Relaxed crystal structures

Be4Se3S (P-43m), relaxed in HSE06:
{"group": "P-43m", "cell": {"a": 5.074}, "sites": [["Be", "4e", 0.2431, 0.2431, 0.2431], ["Se", "3c", 0, 0.5, 0.5], ["S", "1a", 0, 0, 0]]}

ZnS (P63mc), relaxed in HSE06:
{"group": "P6_3mc", "cell": {"a": 3.835, "c": 6.278}, "sites": [["Zn", "2b", "1/3", "2/3", 0], ["S", "2b", "1/3", "2/3", 0.3749]]}

MgZnS2 (F-43m), relaxed in HSE06:
{"group": "F-43m", "cell": {"a": 11.099}, "sites": [["Zn", "16e", 0.1253, 0.1253, 0.1253], ["Mg", "16e", 0.6248, 0.6248, 0.6248], ["S", "4a", 0, 0, 0], ["S", "4b", 0.5, 0.5, 0.5], ["S", "24g", 0.0051, 0.25, 0.25]]}

Be4SeS3 (P63mc), relaxed in HSE06:
{"group": "P6_3mc", "cell": {"a": 6.953, "c": 5.723}, "sites": [["Be", "2b", "1/3", "2/3", 0.992], ["Be", "6c", 0.8388, 0.1612, 0.0105], ["Se", "2b", "1/3", "2/3", 0.3799], ["S", "6c", 0.8347, 0.1653, 0.3801]]}

Be2SeS (Pna21), relaxed in HSE06:
{"group": "Pna2_1", "cell": {"a": 6.104, "b": 7.055, "c": 5.811}, "sites": [["Se", "4a", 0.0858, 0.1244, 0], ["S", "4a", 0.0798, 0.6256, -0.0004], ["Be", "4a", 0.0925, 0.1336, 0.3834], ["Be", "4a", 0.0751, 0.6164, 0.3643]]}

ZnAl2S4 (Fd-3m), relaxed in HSE06:
{"group": "Fd-3m", "origin": 2, "cell": {"a": 10.02}, "sites": [["Zn", "8a", 0.125, 0.125, 0.125], ["Al", "16d", 0.5, 0.5, 0.5], ["S", "32e", 0.2599, 0.2599, 0.2599]]}

Be4Se3S (P63mc), relaxed in HSE06:
{"group": "P6_3mc", "cell": {"a": 7.158, "c": 5.893}, "sites": [["Be", "2b", "1/3", "2/3", 0.0145], ["Be", "6c", 0.8278, 0.1722, 0.9963], ["S", "2b", "1/3", "2/3", 0.3749], ["Se", "6c", 0.8321, 0.1679, 0.3748]]}

Be4Se3S (P63mc), relaxed in HSE06:
{"group": "P6_3mc", "cell": {"a": 7.166, "c": 11.748}, "sites": [["Be", "2a", 0, 0, 0.0063], ["Be", "6c", 0.5047, 0.4953, 0.9962], ["Be", "2b", "1/3", "2/3", 0.2527], ["Be", "6c", 0.8388, 0.1612, 0.2469], ["S", "2a", 0, 0, 0.186], ["S", "2b", "1/3", "2/3", 0.4356], ["Se", "6c", 0.5002, 0.4998, 0.1854], ["Se", "6c", 0.8349, 0.1651, 0.4363]]}
